Relaxed point defects in Sc9K2NaIn6Se18 (Cmcm)

Each is one defect in a periodic cell, named by the atoms that it adds and removes. Nearby atoms may have rearranged, and its site needn't be the most stable one. Unless it was free, the lattice is the bulk crystal's, which may come from another functional.

Na in place of one Se atom (In12K4Na3Sc18Se35, charge +1), relaxed in r2SCAN+rVV10:
72
Lattice="-11.7165 0 0 -5.8582 10.1497 0 0 0 -15.0931" pbc="T T T"
Sc -5.857 10.119 -15.087
Sc -9.74 3.363 -15.047
Sc -1.974 3.364 -15.035
Se -13.626 5.674 -13.664
Se -3.94 2.14 -13.568
Se -11.71 2.214 -13.553
Se -5.85 5.616 -13.625
Se -9.783 5.679 -13.64
Se -15.545 9.012 -13.639
Se -7.877 9.012 -13.632
Se -7.727 2.124 -13.523
Na -11.728 8.963 -12.959
In -9.723 1.109 -11.372
In -1.966 1.12 -11.352
In -7.809 4.616 -11.405
K -5.85 7.936 -11.364
K -11.716 4.549 -11.335
In -3.917 4.603 -11.315
In -9.558 7.795 -11.163
Na -5.855 1.479 -11.052
In -13.845 7.82 -11.092
Se -11.716 2.239 -9.088
Se -7.813 2.276 -9.09
Se -3.911 2.272 -9.09
Se -11.714 9.067 -9.119
Se -5.855 5.644 -9.035
Se -13.686 5.688 -9.034
Se -9.757 5.683 -9.037
Se -15.592 9.015 -9.031
Se -7.846 9.019 -9.045
Sc -7.781 0.016 -7.554
Sc -0.008 0.012 -7.561
Sc -13.662 3.374 -7.577
Sc -9.77 3.382 -7.574
Sc -3.931 0.014 -7.549
Sc -5.862 3.386 -7.544
Sc -15.623 6.776 -7.49
Sc -11.711 6.821 -7.534
Sc -7.818 6.773 -7.504
Se -9.732 1.117 -6.073
Se -1.984 1.127 -6.08
Se -11.721 4.549 -6.076
Se -5.859 1.117 -5.993
Se -7.835 4.489 -6.043
Se -3.879 4.484 -6.036
Se -13.643 7.924 -5.98
Se -9.783 7.921 -5.982
Se -5.864 7.929 -6.014
K -11.716 2.245 -3.862
In -3.918 2.236 -3.811
In -7.806 2.256 -3.83
In -13.668 5.639 -3.848
In -9.775 5.627 -3.802
K -5.862 5.611 -3.762
In -15.629 9.014 -3.832
Na -11.714 9.038 -3.778
In -7.831 9.031 -3.795
Se -13.617 7.904 -1.577
Se -9.78 7.894 -1.596
Se -9.791 1.143 -1.544
Se -5.854 1.06 -1.543
Se -1.908 1.137 -1.547
Se -11.694 4.415 -1.545
Se -7.819 4.457 -1.489
Se -3.877 4.458 -1.502
Se -5.849 7.903 -1.539
Sc -7.923 0.046 -0.185
Sc -3.787 0.045 -0.171
Sc -11.71 6.613 -0.221
Sc -15.597 6.761 -0.055
Sc -5.847 3.343 -0.007
Sc -7.818 6.755 -0.049

Na in place of one Se atom (In12K4Na3Sc18Se35, charge +3), loosely relaxed in r2SCAN+rVV10:
72
Lattice="-11.7165 0 0 -5.8582 10.1497 0 0 0 -15.0931" pbc="T T T"
Sc -1.969 3.36 -15.052
Sc -9.777 3.405 -15.029
Se -3.963 2.138 -13.631
Se -11.713 2.168 -13.58
Se -13.685 5.66 -13.576
Se -9.686 5.716 -13.621
Se -5.902 5.655 -13.648
Se -15.632 9.036 -13.621
Se -11.622 9.098 -13.642
Se -7.791 2.24 -13.548
Na -8.691 9.582 -13.039
In -9.688 1.086 -11.359
Na -5.869 1.117 -11.368
K -11.66 4.507 -11.359
In -7.731 4.495 -11.354
In -3.922 4.465 -11.379
In -13.621 7.925 -11.328
K -5.809 7.868 -11.281
In -1.84 1.115 -10.79
In -9.682 7.815 -10.799
Se -11.69 2.216 -9.085
Se -7.763 2.234 -9.113
Se -3.875 2.194 -9.123
Se -13.661 5.657 -9.086
Se -11.645 9.018 -9.115
Se -5.836 5.613 -9.023
Se -9.721 5.669 -9.042
Se -15.565 9.021 -9.037
Se -7.781 9.002 -8.953
Sc -13.657 3.401 -7.572
Sc -9.719 3.358 -7.583
Sc -5.83 3.367 -7.57
Sc -13.63 10.138 -7.566
Sc -7.761 6.742 -7.468
Sc -15.575 6.761 -7.536
Sc -11.723 6.764 -7.521
Sc -17.506 10.119 -7.501
Sc -9.751 10.137 -7.478
Se -9.702 1.118 -6.06
Se -1.932 1.129 -6.075
Se -11.684 4.503 -6.084
Se -7.808 4.468 -6.057
Se -3.863 4.473 -6.057
Se -5.838 1.117 -5.981
Se -13.628 7.906 -5.995
Se -9.757 7.883 -5.972
Se -5.811 7.897 -6.008
In -7.868 2.282 -3.989
In -3.832 2.267 -3.964
In -9.86 5.632 -3.861
Na -11.74 8.995 -3.877
K -11.758 2.262 -3.764
K -5.826 5.641 -3.765
In -15.599 8.988 -3.828
In -7.792 9.052 -3.783
In -13.636 5.627 -3.683
Se -6.061 1.221 -1.775
Se -9.662 1.184 -1.58
Se -7.848 4.397 -1.594
Se -13.631 7.912 -1.566
Se -11.73 4.512 -1.457
Se -3.88 4.48 -1.5
Se -9.726 7.927 -1.525
Se -1.955 1.016 -1.372
Se -5.912 7.952 -1.425
Sc -4.257 0.169 -0.429
Sc -11.478 0.129 -0.159
Sc -7.822 6.524 -0.22
Sc -5.867 3.375 -0.023
Sc -15.588 6.76 -0.048
Sc -11.708 6.778 -0.004
Sc -13.674 10.147 -0.012

Na in place of one Se atom (In12K4Na3Sc18Se35, charge +2, atomic moments summing to 0.4 μB), relaxed in r2SCAN+rVV10:
72
Lattice="-11.7165 0 0 -5.8582 10.1497 0 0 0 -15.0931" pbc="T T T"
Sc -1.962 3.355 -15.061
Sc -9.771 3.4 -15.032
Se -3.938 2.128 -13.629
Se -11.725 2.176 -13.577
Se -13.681 5.655 -13.577
Se -9.699 5.713 -13.614
Se -5.87 5.657 -13.619
Se -15.622 9.006 -13.602
Se -11.619 9.082 -13.634
Se -7.778 2.235 -13.547
Na -8.577 9.496 -13.03
In -9.695 1.078 -11.386
Na -5.847 1.107 -11.375
K -11.665 4.508 -11.359
In -7.726 4.501 -11.376
In -3.916 4.463 -11.414
In -13.624 7.918 -11.365
K -5.832 7.875 -11.302
In -1.853 1.162 -10.832
In -9.737 7.804 -10.835
Se -11.687 2.227 -9.073
Se -7.763 2.237 -9.122
Se -3.901 2.209 -9.109
Se -13.664 5.661 -9.087
Se -11.671 9.037 -9.1
Se -5.838 5.621 -9.033
Se -9.727 5.656 -9.04
Se -15.578 9.018 -9.05
Se -7.788 9.005 -8.965
Sc -13.667 3.404 -7.572
Sc -9.707 3.359 -7.574
Sc -5.848 3.378 -7.565
Sc -13.655 10.146 -7.563
Sc -7.768 6.744 -7.481
Sc -15.578 6.765 -7.543
Sc -11.726 6.765 -7.528
Sc -17.512 10.122 -7.51
Sc -9.752 10.142 -7.483
Se -9.717 1.129 -6.061
Se -1.932 1.134 -6.065
Se -11.684 4.502 -6.089
Se -7.81 4.478 -6.056
Se -3.87 4.48 -6.06
Se -5.854 1.116 -5.989
Se -13.627 7.91 -5.997
Se -9.764 7.882 -5.975
Se -5.817 7.899 -6.015
In -7.881 2.293 -3.935
In -3.856 2.273 -3.929
Na -11.741 9.003 -3.86
K -11.718 2.267 -3.768
In -9.835 5.62 -3.823
K -5.839 5.618 -3.77
In -15.6 9.015 -3.783
In -7.792 9.044 -3.79
In -13.636 5.628 -3.685
Se -6.034 1.207 -1.725
Se -13.63 7.905 -1.565
Se -9.754 7.899 -1.584
Se -1.951 1.073 -1.463
Se -9.692 1.157 -1.538
Se -7.834 4.438 -1.548
Se -11.716 4.514 -1.464
Se -3.874 4.481 -1.503
Se -5.86 7.924 -1.499
Sc -4.179 0.124 -0.41
Sc -7.805 6.633 -0.164
Sc -11.569 0.061 -0.12
Sc -5.863 3.395 -0.018
Sc -15.588 6.755 -0.041
Sc -11.702 6.777 0
Sc -13.686 10.137 -0.005

Na in place of one Sc atom (In12K4Na3Sc17Se36, charge -2), relaxed in r2SCAN+rVV10:
72
Lattice="-11.7165 0 0 -5.8582 10.1497 0 0 0 -15.0931" pbc="T T T"
Sc -9.723 3.416 -15.061
Sc -1.959 3.382 -15.079
Sc -13.657 10.142 -15.077
Sc -5.865 10.125 -15.081
Se -11.718 2.239 -13.59
Se -3.94 2.23 -13.57
Se -9.838 5.608 -13.553
Se -5.762 5.57 -13.556
Se -13.679 5.664 -13.63
Se -15.596 9.019 -13.579
Se -7.779 2.242 -13.503
Se -11.704 9.042 -13.518
Se -7.832 9.127 -13.541
In -1.96 1.137 -11.457
In -3.899 4.497 -11.486
In -7.786 4.575 -11.473
In -9.709 7.851 -11.468
In -9.755 1.113 -11.296
Na -5.829 1.121 -11.288
K -11.782 4.494 -11.293
In -13.649 7.886 -11.281
K -5.869 7.871 -11.33
Se -11.71 2.231 -9.063
Se -7.785 2.248 -9.129
Se -3.931 2.237 -9.089
Se -15.599 9.013 -9.051
Se -11.707 9.039 -9.128
Se -7.823 9.026 -9.051
Se -5.837 5.623 -9.028
Se -13.69 5.669 -9.021
Se -9.74 5.657 -9.05
Sc -7.793 0.003 -7.565
Sc -9.745 3.381 -7.574
Sc -5.859 3.366 -7.551
Sc -1.959 3.369 -7.574
Sc -11.697 6.782 -7.554
Sc -9.765 10.143 -7.558
Sc -15.618 6.774 -7.505
Sc -7.807 6.767 -7.527
Sc -5.858 10.145 -7.546
Se -9.736 1.123 -6.09
Se -1.97 1.124 -6.055
Se -11.713 4.525 -6.064
Se -5.855 1.097 -6.006
Se -7.82 4.48 -6.045
Se -3.884 4.479 -6.028
Se -13.629 7.913 -6.004
Se -9.772 7.905 -6.001
Se -5.848 7.922 -6.008
K -11.687 2.246 -3.797
In -3.928 2.209 -3.804
K -5.88 5.64 -3.765
In -13.632 5.669 -3.797
Na -11.767 9.071 -3.794
In -9.774 5.673 -3.652
In -7.829 2.211 -3.621
In -7.851 9.009 -3.635
In -15.581 9.07 -3.635
Se -9.925 7.996 -1.686
Se -7.827 4.375 -1.571
Se -5.75 7.986 -1.598
Se -9.744 1.133 -1.454
Se -5.861 1.114 -1.528
Se -1.96 1.13 -1.51
Se -11.702 4.524 -1.507
Se -3.876 4.489 -1.528
Se -13.648 7.915 -1.524
Na -7.828 6.787 -0.078
Sc -5.871 3.395 -0.014
Sc -11.668 6.785 -0.007
Sc -3.917 6.775 -0.033
Sc -9.745 10.116 -0.009

Sc in place of one Se atom (In12K4Na2Sc19Se35, charge +1, atomic moments summing to 1.4 μB), relaxed in r2SCAN+rVV10:
72
Lattice="-11.7165 0 0 -5.8582 10.1497 0 0 0 -15.0931" pbc="T T T"
Sc -11.683 6.793 -15.065
Sc -9.804 10.088 -15.089
Se -9.745 5.608 -13.584
Se -5.846 5.619 -13.612
Se -13.667 5.698 -13.558
Se -15.508 8.98 -13.615
Se -7.754 8.964 -13.633
Se -7.857 2.193 -13.487
Se -3.994 2.282 -13.539
Se -11.695 9.036 -13.502
Sc -1.493 1.416 -13.413
In -10.387 1.348 -12.54
In -3.923 4.52 -11.372
In -9.727 7.879 -11.364
Na -6.004 1.087 -11.277
K -11.688 4.475 -11.304
K -5.779 7.932 -11.314
In -7.758 4.479 -11.215
In -13.675 7.958 -11.149
In -1.777 1.153 -10.543
Se -7.761 2.261 -9.078
Se -3.906 2.259 -9.066
Se -11.666 9.059 -9.077
Se -13.654 5.678 -9.016
Se -9.714 5.68 -9.028
Se -5.812 5.659 -8.993
Se -15.571 9.047 -8.996
Se -7.79 9.046 -9.017
Se -11.656 2.294 -8.934
Sc -11.626 0.012 -7.479
Sc -7.775 0.023 -7.542
Sc -3.9 0.022 -7.488
Sc -13.649 3.438 -7.498
Sc -9.673 3.407 -7.532
Sc -5.866 3.396 -7.528
Sc -7.781 6.742 -7.497
Sc -15.566 6.809 -7.495
Sc -11.679 6.793 -7.531
Se -1.931 1.146 -6.051
Se -9.687 1.15 -5.995
Se -5.815 1.136 -5.957
Se -11.671 4.548 -6.023
Se -7.802 4.506 -6.033
Se -3.875 4.492 -5.997
Se -13.583 7.936 -5.968
Se -9.729 7.925 -5.958
Se -5.849 7.932 -5.99
In -3.858 2.198 -3.853
In -13.65 5.68 -3.862
In -7.785 2.253 -3.755
K -5.928 5.594 -3.835
In -15.566 8.998 -3.79
In -7.842 9.107 -3.835
K -11.748 2.253 -3.725
In -9.796 5.64 -3.739
Na -11.705 9.04 -3.724
Se -9.641 1.123 -1.567
Se -5.813 1.111 -1.564
Se -4.02 4.541 -1.616
Se -5.843 7.774 -1.619
Se -13.602 7.884 -1.556
Se -9.764 7.9 -1.569
Se -11.681 4.547 -1.48
Se -7.842 4.457 -1.502
Se -1.819 1.21 -1.158
Sc -13.809 3.672 -0.157
Sc -17.354 9.928 -0.222
Sc -15.609 6.747 -0.053
Sc -9.745 3.384 -0.029
Sc -5.876 3.386 -0.028
Sc -7.826 6.734 -0.023
Sc -13.595 10.12 -0.04

Sc in place of one Se atom (In12K4Na2Sc19Se35, charge +3, atomic moments summing to 1.2 μB), relaxed in r2SCAN+rVV10:
72
Lattice="-11.7165 0 0 -5.8582 10.1497 0 0 0 -15.0931" pbc="T T T"
Sc -9.707 3.384 -15.058
Se -11.626 2.222 -13.552
Se -13.704 5.66 -13.556
Se -9.723 5.747 -13.581
Se -5.907 5.673 -13.625
Se -15.592 8.988 -13.591
Se -7.796 2.233 -13.534
Se -4.036 2.197 -13.505
Se -11.781 8.995 -13.522
Sc -1.96 0.671 -13.393
In -9.286 8.274 -12.52
In -9.669 1.055 -11.274
In -3.965 4.523 -11.309
K -11.679 4.562 -11.303
K -5.861 7.876 -11.294
Na -5.861 1.03 -11.226
In -7.765 4.519 -11.155
In -13.655 7.896 -11.102
In -1.942 0.991 -10.508
Se -11.694 2.208 -9.058
Se -7.766 2.211 -9.082
Se -3.924 2.207 -9.095
Se -11.697 9.002 -9.088
Se -13.702 5.632 -9.034
Se -9.719 5.645 -9.04
Se -5.841 5.597 -8.98
Se -15.61 8.984 -8.991
Se -7.823 8.943 -8.95
Sc -9.712 3.386 -7.568
Sc -11.697 6.742 -7.566
Sc -13.663 3.382 -7.533
Sc -5.876 3.355 -7.507
Sc -15.599 6.742 -7.475
Sc -7.819 6.696 -7.482
Sc -17.542 10.096 -7.478
Sc -13.647 10.099 -7.536
Sc -9.794 10.084 -7.496
Se -1.967 1.103 -6.083
Se -11.699 4.479 -6.065
Se -9.732 1.121 -6.031
Se -5.847 1.088 -5.954
Se -3.878 4.429 -6.008
Se -7.821 4.458 -6.024
Se -13.624 7.868 -5.968
Se -5.867 7.884 -5.967
Se -9.776 7.859 -5.939
In -3.866 2.17 -3.915
In -7.864 2.263 -3.938
In -9.85 5.571 -3.864
In -15.596 9.009 -3.893
In -7.857 9.059 -3.864
In -13.649 5.626 -3.781
K -5.85 5.579 -3.768
Na -11.763 8.986 -3.803
K -11.829 2.193 -3.723
Se -6.005 1.194 -1.658
Se -9.631 1.224 -1.595
Se -9.8 7.848 -1.576
Se -13.653 7.906 -1.56
Se -11.711 4.482 -1.457
Se -7.849 4.469 -1.545
Se -3.902 4.453 -1.501
Se -5.867 7.888 -1.544
Se -1.976 0.968 -1.088
Sc -10.137 10.104 -0.262
Sc -7.799 6.658 -0.167
Sc -17.234 10.106 -0.192
Sc -7.85 0.011 -0.02
Sc -5.919 3.403 -0.009
Sc -13.692 3.518 -0.001
Sc -11.778 6.748 -0.025
Sc -3.899 6.752 -0.032

Sc in place of one Se atom (In12K4Na2Sc19Se35, charge +5), relaxed in r2SCAN+rVV10:
72
Lattice="-11.7165 0 0 -5.8582 10.1497 0 0 0 -15.0931" pbc="T T T"
Sc -13.724 3.554 -15.058
Sc -11.723 6.712 -15.089
Sc -13.655 10.143 -15.084
Sc -9.743 3.386 -15.02
Se -5.928 5.694 -13.675
Se -13.697 5.694 -13.553
Se -9.707 5.677 -13.61
Se -15.579 8.988 -13.583
Se -11.515 9.084 -13.632
Se -11.757 2.078 -13.492
Se -7.789 2.226 -13.538
Se -4.078 2.402 -13.447
Sc -2.262 0.763 -13.329
In -7.716 4.508 -11.363
Na -5.91 1.105 -11.275
K -11.686 4.518 -11.338
K -5.851 7.86 -11.296
In -9.645 1.059 -11.22
In -3.972 4.6 -11.223
In -13.633 7.912 -11.193
In -9.585 7.971 -11.066
In -1.914 1.016 -10.48
Se -11.682 2.211 -9.094
Se -7.75 2.236 -9.113
Se -3.913 2.229 -9.119
Se -13.681 5.665 -9.068
Se -9.7 5.712 -9.109
Se -11.619 9.017 -9.142
Se -5.835 5.623 -8.979
Se -15.577 8.995 -9.028
Se -7.773 8.971 -8.913
Sc -13.663 3.418 -7.566
Sc -9.696 3.394 -7.613
Sc -11.694 6.753 -7.562
Sc -13.639 10.137 -7.568
Sc -5.859 3.384 -7.529
Sc -7.781 6.705 -7.46
Sc -15.58 6.754 -7.491
Sc -17.478 10.116 -7.474
Sc -9.769 10.124 -7.467
Se -9.7 1.147 -6.07
Se -1.926 1.136 -6.116
Se -11.682 4.485 -6.12
Se -7.825 4.462 -6.051
Se -5.836 1.114 -5.972
Se -3.861 4.444 -6.011
Se -13.604 7.897 -6.013
Se -5.838 7.905 -5.97
Se -9.752 7.868 -5.947
In -3.815 2.179 -3.993
In -7.89 2.269 -3.99
In -7.829 9.086 -3.951
In -9.877 5.515 -3.92
In -15.563 8.987 -3.853
Na -11.781 8.961 -3.921
In -13.623 5.637 -3.756
K -5.863 5.599 -3.771
K -11.81 2.188 -3.734
Se -6.081 1.246 -1.751
Se -9.803 7.71 -1.701
Se -9.635 1.191 -1.581
Se -7.906 4.395 -1.598
Se -3.898 4.447 -1.52
Se -13.614 7.907 -1.539
Se -5.893 7.916 -1.503
Se -11.746 4.421 -1.433
Se -2.023 0.813 -0.911
Sc -10.258 9.972 -0.6
Sc -7.841 6.532 -0.215
Sc -17.172 10.118 -0.178
Sc -5.948 3.431 -0.056
Sc -15.604 6.763 -0.06

Sc in place of one Se atom (In12K4Na2Sc19Se35, charge -1, atomic moments summing to 1.3 μB), relaxed in r2SCAN+rVV10:
72
Lattice="-11.7165 0 0 -5.8582 10.1497 0 0 0 -15.0931" pbc="T T T"
Sc -9.762 3.374 -15.079
Sc -11.689 6.791 -15.073
Se -7.791 8.94 -13.67
Se -4.078 2.256 -13.592
Se -9.747 5.642 -13.594
Se -5.861 5.629 -13.632
Se -13.671 5.748 -13.58
Se -15.472 8.955 -13.593
Se -7.846 2.158 -13.488
Se -11.702 9.025 -13.509
Sc -1.59 1.405 -13.426
In -10.583 1.482 -12.673
In -3.683 4.272 -11.395
In -9.666 7.928 -11.399
Na -5.92 1.102 -11.268
In -7.714 4.444 -11.309
K -11.667 4.543 -11.299
K -5.787 7.954 -11.327
In -13.676 7.947 -11.171
In -1.618 1.228 -10.644
Se -7.745 2.26 -9.07
Se -11.659 9.056 -9.056
Se -3.897 2.231 -9.012
Se -13.643 5.678 -8.993
Se -9.697 5.689 -9.018
Se -5.8 5.655 -8.991
Se -15.567 9.049 -8.996
Se -7.792 9.055 -8.977
Se -11.651 2.307 -8.89
Sc -11.634 0.005 -7.471
Sc -7.767 0.026 -7.536
Sc -3.885 0.007 -7.459
Sc -13.659 3.433 -7.479
Sc -9.654 3.421 -7.53
Sc -5.848 3.399 -7.522
Sc -15.571 6.804 -7.495
Sc -11.663 6.789 -7.523
Sc -7.757 6.76 -7.508
Se -1.921 1.147 -6.023
Se -9.686 1.153 -5.996
Se -11.664 4.544 -6.014
Se -7.793 4.509 -6.024
Se -3.874 4.502 -5.977
Se -13.582 7.934 -5.966
Se -5.833 7.928 -5.974
Se -5.82 1.135 -5.941
Se -9.726 7.911 -5.929
In -3.869 2.194 -3.784
K -5.935 5.594 -3.819
In -13.654 5.675 -3.823
In -15.563 9.014 -3.759
In -7.854 9.111 -3.784
In -7.801 2.247 -3.73
K -11.743 2.252 -3.712
In -9.805 5.633 -3.729
Na -11.718 9.032 -3.748
Se -9.664 1.119 -1.555
Se -5.843 1.097 -1.605
Se -4.016 4.527 -1.624
Se -5.839 7.798 -1.636
Se -13.611 7.885 -1.584
Se -9.79 7.898 -1.614
Se -11.697 4.534 -1.469
Se -7.878 4.451 -1.518
Se -1.845 1.208 -1.173
Sc -17.386 9.932 -0.154
Sc -5.917 3.392 -0.053
Sc -13.826 3.68 -0.11
Sc -7.819 6.739 -0.055
Sc -3.915 6.776 -0.054
Sc -13.614 10.114 -0.04
Sc -9.837 10.074 -0.019

Sc in place of one Se atom (In12K4Na2Sc19Se35, charge -3), relaxed in r2SCAN+rVV10:
72
Lattice="-11.7165 0 0 -5.8582 10.1497 0 0 0 -15.0931" pbc="T T T"
Sc -11.697 6.763 -15.049
Se -7.757 8.868 -13.786
Se -4.094 2.281 -13.692
Se -5.896 5.639 -13.698
Se -9.737 5.633 -13.632
Se -13.709 5.74 -13.559
Se -15.5 8.96 -13.604
Se -7.91 2.158 -13.485
Se -11.721 9.014 -13.521
Sc -1.723 1.277 -13.423
In -10.763 1.587 -12.826
In -3.519 4.044 -11.394
Na -5.905 1.158 -11.309
In -7.472 4.524 -11.331
K -11.573 4.626 -11.282
K -5.814 7.99 -11.315
In -9.392 8.685 -11.338
In -13.667 7.957 -11.197
In -1.737 1.502 -10.727
Se -7.732 2.25 -9.06
Se -13.647 5.667 -9
Se -9.659 5.687 -8.991
Se -15.565 9.036 -8.973
Se -11.65 9.05 -9.03
Se -11.651 2.236 -8.893
Se -3.925 2.179 -8.923
Se -5.805 5.667 -8.924
Se -7.745 8.992 -8.835
Sc -9.665 3.416 -7.551
Sc -7.758 0.015 -7.53
Sc -13.647 3.405 -7.504
Sc -5.85 3.383 -7.488
Sc -15.558 6.79 -7.468
Sc -11.646 6.76 -7.54
Sc -7.758 6.743 -7.429
Sc -17.487 10.122 -7.418
Sc -9.726 10.117 -7.404
Se -1.911 1.144 -5.987
Se -9.681 1.153 -5.986
Se -11.668 4.52 -6.022
Se -7.806 4.46 -5.988
Se -3.85 4.482 -5.97
Se -13.563 7.914 -5.965
Se -5.823 1.11 -5.908
Se -9.761 7.88 -5.882
Se -5.799 7.913 -5.905
K -5.92 5.55 -3.831
In -13.65 5.668 -3.796
Na -11.746 9.006 -3.754
K -11.748 2.25 -3.702
In -7.802 2.21 -3.745
In -3.864 2.151 -3.744
In -9.819 5.64 -3.729
In -15.526 9.013 -3.75
In -7.89 9.08 -3.697
Se -5.831 7.794 -1.708
Se -9.677 1.119 -1.561
Se -5.869 1.064 -1.633
Se -7.894 4.433 -1.6
Se -4.015 4.527 -1.636
Se -13.622 7.866 -1.576
Se -9.853 7.881 -1.646
Se -11.74 4.525 -1.48
Se -1.847 1.221 -1.137
Sc -17.384 9.894 -0.19
Sc -5.962 3.383 -0.084
Sc -2.145 3.686 -0.102
Sc -7.832 6.703 -0.144
Sc -3.938 6.771 -0.058
Sc -9.879 10.036 -0.055
Sc -9.757 3.409 -0.015
Sc -13.625 10.106 -0.034

Sc in place of one Se atom (In12K4Na2Sc19Se35, charge +2, atomic moments summing to 0.7 μB), relaxed in r2SCAN+rVV10:
72
Lattice="-11.7165 0 0 -5.8582 10.1497 0 0 0 -15.0931" pbc="T T T"
Sc -13.689 3.486 -15.084
Sc -9.714 3.399 -15.047
Se -11.636 2.219 -13.567
Se -13.704 5.659 -13.556
Se -9.741 5.749 -13.588
Se -5.915 5.685 -13.618
Se -15.593 8.986 -13.584
Se -11.763 8.994 -13.556
Se -7.791 2.232 -13.529
Se -4.023 2.185 -13.52
Sc -1.975 0.597 -13.394
In -9.263 8.283 -12.545
In -3.971 4.517 -11.355
In -9.684 1.063 -11.302
K -11.679 4.556 -11.303
K -5.898 7.894 -11.299
Na -5.81 0.99 -11.246
In -7.783 4.542 -11.176
In -13.629 7.907 -11.13
In -1.963 0.955 -10.524
Se -7.764 2.209 -9.088
Se -3.919 2.198 -9.09
Se -11.698 9.008 -9.062
Se -11.694 2.205 -9.046
Se -13.699 5.635 -9.038
Se -9.723 5.643 -9.03
Se -5.841 5.6 -8.99
Se -15.612 8.988 -8.993
Se -7.805 8.954 -8.904
Sc -9.712 3.384 -7.567
Sc -11.699 6.743 -7.56
Sc -13.659 3.381 -7.536
Sc -5.878 3.354 -7.517
Sc -15.598 6.745 -7.482
Sc -7.818 6.695 -7.479
Sc -17.532 10.103 -7.456
Sc -13.65 10.103 -7.53
Sc -9.791 10.082 -7.475
Se -1.967 1.114 -6.062
Se -11.704 4.478 -6.063
Se -9.724 1.129 -6.015
Se -3.88 4.433 -6.018
Se -7.81 4.456 -6.031
Se -13.629 7.867 -5.965
Se -5.857 7.876 -5.96
Se -5.851 1.094 -5.948
Se -9.776 7.849 -5.928
In -3.876 2.184 -3.891
In -7.862 2.291 -3.883
In -15.601 9.014 -3.86
In -9.839 5.538 -3.84
In -13.652 5.627 -3.764
K -5.854 5.57 -3.761
Na -11.773 8.986 -3.814
In -7.851 9.056 -3.84
K -11.816 2.199 -3.721
Se -9.842 7.817 -1.667
Se -9.624 1.225 -1.592
Se -5.994 1.187 -1.649
Se -13.671 7.901 -1.563
Se -5.86 7.888 -1.557
Se -11.715 4.483 -1.463
Se -7.847 4.503 -1.511
Se -3.902 4.457 -1.492
Se -1.965 0.999 -1.14
Sc -10.082 10.056 -0.3
Sc -17.256 10.112 -0.188
Sc -7.835 6.755 -0.143
Sc -7.839 0.011 -0.022
Sc -5.921 3.407 -0.005
Sc -11.781 6.748 -0.034
Sc -3.907 6.751 -0.022

Sc in place of one Se atom (In12K4Na2Sc19Se35, charge +4, atomic moments summing to 0.5 μB), relaxed in r2SCAN+rVV10:
72
Lattice="-11.7165 0 0 -5.8582 10.1497 0 0 0 -15.0931" pbc="T T T"
Sc -9.696 3.404 -15.045
Se -11.63 2.17 -13.553
Se -9.719 5.749 -13.572
Se -5.927 5.687 -13.636
Se -15.653 9.022 -13.61
Se -7.797 2.24 -13.529
Se -4.051 2.213 -13.485
Se -13.718 5.666 -13.548
Se -11.766 8.99 -13.503
Sc -2.034 0.749 -13.348
In -9.28 8.282 -12.553
K -11.681 4.551 -11.303
K -5.851 7.853 -11.266
In -9.653 1.049 -11.222
Na -5.886 1.041 -11.206
In -3.972 4.535 -11.245
In -7.762 4.516 -11.136
In -13.66 7.902 -11.079
In -1.941 0.993 -10.482
Se -11.69 2.205 -9.058
Se -7.765 2.212 -9.072
Se -3.928 2.211 -9.093
Se -11.695 9 -9.094
Se -13.706 5.631 -9.038
Se -9.715 5.64 -9.044
Se -5.839 5.589 -8.968
Se -7.822 8.938 -8.957
Se -15.608 8.981 -8.983
Sc -9.711 3.388 -7.564
Sc -11.693 6.738 -7.575
Sc -13.664 3.383 -7.533
Sc -5.873 3.353 -7.495
Sc -15.597 6.739 -7.467
Sc -7.822 6.693 -7.482
Sc -17.54 10.094 -7.478
Sc -13.643 10.096 -7.535
Sc -9.792 10.079 -7.504
Se -1.966 1.102 -6.092
Se -11.703 4.48 -6.069
Se -9.727 1.119 -6.027
Se -5.836 1.08 -5.952
Se -3.873 4.425 -5.995
Se -7.822 4.459 -6.017
Se -13.618 7.862 -5.972
Se -5.871 7.884 -5.967
Se -9.776 7.856 -5.945
In -7.833 2.254 -3.986
In -3.849 2.16 -3.948
In -9.862 5.566 -3.901
In -15.585 8.994 -3.938
In -7.863 9.062 -3.909
In -13.644 5.63 -3.791
K -5.846 5.593 -3.763
Na -11.768 8.971 -3.817
K -11.829 2.196 -3.734
Se -9.583 1.248 -1.624
Se -5.993 1.194 -1.639
Se -7.862 4.451 -1.565
Se -9.808 7.816 -1.59
Se -3.908 4.448 -1.496
Se -13.654 7.918 -1.535
Se -5.882 7.917 -1.533
Se -11.71 4.468 -1.443
Se -1.961 0.935 -1.028
Sc -11.302 0.016 -0.282
Sc -10.139 10.048 -0.302
Sc -7.805 6.626 -0.195
Sc -7.826 0.02 -0.003
Sc -5.936 3.417 -0.014
Sc -13.697 3.546 0.001
Sc -11.791 6.736 -0.02
Sc -3.913 6.76 -0.032
